Relaxed structures from a DFT study of the aqueous equilibrium [VF4(H2O)2]⁻ + F⁻ ⇌ [VF5(H2O)]²⁻ + H2O

They can include metastable forms and fragments. Learned potentials proposed many of the starting structures.

A dissolved species (5 F, 2 H, 1 O and 1 V atoms, charge -2, triplet), relaxed in B3LYP-D4 in a continuum of water:
9
pbc="F F F"
V -0.163 -0.322 -0.533
F -1.778 -1.064 0.219
F -1.176 1.16 -1.245
F 0.862 -1.706 0.34
F 1.466 0.503 -1.161
F -0.361 -1.376 -2.188
O 0.05 0.842 1.331
H 0.504 0.323 2.015
H 0.595 1.639 1.222

A dissolved species (5 F, 2 H, 1 O and 1 V atoms, charge -2, triplet), relaxed in B3LYP-D4 in a continuum of water:
9
pbc="F F F"
V 0.326 0.417 -0.368
F -0.275 1.615 1.022
F -1.251 0.828 -1.404
F 1.8 -0.147 0.742
F 0.85 -0.882 -1.7
F 1.385 1.837 -1.232
O -0.844 -1.184 0.601
H -0.335 -1.612 1.309
H -1.656 -0.872 1.03

A dissolved species (5 F, 2 H, 1 O and 1 V atoms, charge -2, triplet), relaxed in B3LYP-D4 in a continuum of water:
9
pbc="F F F"
V 0.614 -0.192 0.007
F 0.237 -1.969 -0.648
F 0.508 -0.843 1.821
F 0.834 1.607 0.671
F 0.533 0.48 -1.802
F 2.563 -0.484 -0.08
O -1.566 0.137 0.103
H -1.804 0.871 0.693
H -1.918 0.393 -0.765

A dissolved species (5 F and 1 V atoms, charge -2, triplet), relaxed in B3LYP-D4 in a continuum of water:
6
pbc="F F F"
V 0.013 -0.005 -0.027
F -1.251 1.064 -0.888
F 0.944 -0.365 -1.724
F -0.932 0.363 1.695
F -0.318 -1.821 0.236
F 1.545 0.764 0.708

A dissolved species (5 F, 2 H, 1 O and 1 V atoms, charge -2, triplet), relaxed in B3LYP-D4 in a continuum of water:
9
pbc="F F F"
V 0.294 0.295 0.491
F 0.36 -1.321 1.545
F 0.12 1.815 -0.685
F 1.839 -0.304 -0.501
F -1.336 0.812 1.385
F 1.405 1.293 1.779
O -0.961 -0.805 -0.953
H -1.221 -0.233 -1.694
H -0.5 -1.553 -1.366

A dissolved species with 12 outer waters (5 F, 26 H, 13 O and 1 V atoms, charge -2, triplet), relaxed in B3LYP-D4 in a continuum of water:
45
pbc="F F F"
V 0.582 -0.373 0.038
F 0.197 0.769 1.557
F -1.071 0.115 -0.774
F 2.244 -0.924 0.906
F 0.946 -1.577 -1.441
F 1.534 1.105 -0.893
O -0.379 -1.986 1.012
H 0.085 -2.249 1.839
H -1.349 -1.876 1.233
O 3.159 -1.545 -2.98
H 3.463 -0.624 -2.855
H 2.322 -1.579 -2.464
O -1.256 -2.863 -2.301
H -1.128 -3.795 -2.069
H -0.446 -2.408 -1.972
O -2.978 -1.632 1.486
H -2.922 -0.677 1.737
H -3.279 -1.661 0.547
O 0.147 3.429 1.946
H -0.795 3.625 2.063
H 0.183 2.45 1.84
O 4.529 -1.581 -0.363
H 3.712 -1.357 0.137
H 4.193 -1.819 -1.249
O 1.478 -2.36 3.028
H 1.959 -1.858 2.33
H 1.897 -3.234 3.046
O -3.603 -1.898 -1.2
H -2.769 -2.259 -1.591
H -4.272 -2.579 -1.363
O 4.025 0.991 -1.808
H 4.441 0.335 -1.218
H 3.105 1.067 -1.456
O -2.421 0.909 2.356
H -2.767 1.684 1.853
H -1.475 0.851 2.099
O 0.7 3.636 -0.797
H 0.536 3.724 0.169
H 1.065 2.722 -0.876
O -3.336 3.064 0.876
H -3.07 3.913 1.259
H -2.784 2.966 0.053
O -1.833 2.609 -1.342
H -1.59 1.667 -1.179
H -0.977 3.083 -1.218

A dissolved species with 12 outer waters (5 F, 26 H, 13 O and 1 V atoms, charge -2, triplet), relaxed in B3LYP-D4 in a continuum of water:
45
pbc="F F F"
V -0.06 -0.884 1.094
F -1.249 0.134 2.262
F -1.223 -0.404 -0.395
F 1.008 -1.347 2.62
F 1.026 -1.971 -0.044
F 1.085 0.705 0.734
O -1.282 -2.595 1.413
H -0.801 -3.462 1.5
H -1.846 -2.497 2.216
O 1.249 -2.733 -2.562
H 0.796 -3.583 -2.666
H 1.182 -2.523 -1.598
O 4.027 1.307 -2.738
H 3.091 1.326 -2.42
H 4.116 2.105 -3.28
O 0.109 -4.898 1.596
H 0.909 -4.566 2.079
H -0.299 -5.544 2.191
O -0.339 -0.472 -2.947
H -0.759 -0.49 -2.058
H 0.189 -1.302 -2.967
O 2.224 -3.676 2.801
H 1.802 -2.78 2.781
H 2.344 -3.881 3.74
O -2.659 -1.672 3.617
H -2.248 -0.863 3.231
H -3.614 -1.556 3.495
O -2.458 1.935 -0.75
H -3.094 1.777 -1.464
H -2.026 1.061 -0.596
O -1.486 2.793 2.723
H -0.73 3.113 2.181
H -1.451 1.821 2.588
O 1.433 1.344 -1.842
H 1.355 1.07 -0.895
H 0.862 0.702 -2.33
O -0.305 3.473 -1.524
H -1.125 2.972 -1.288
H 0.348 2.762 -1.737
O 0.738 3.342 1.111
H 0.373 3.565 0.227
H 0.913 2.375 1.037
O -0.74 5.07 -3.714
H -0.585 4.468 -2.944
H -0.798 4.479 -4.479
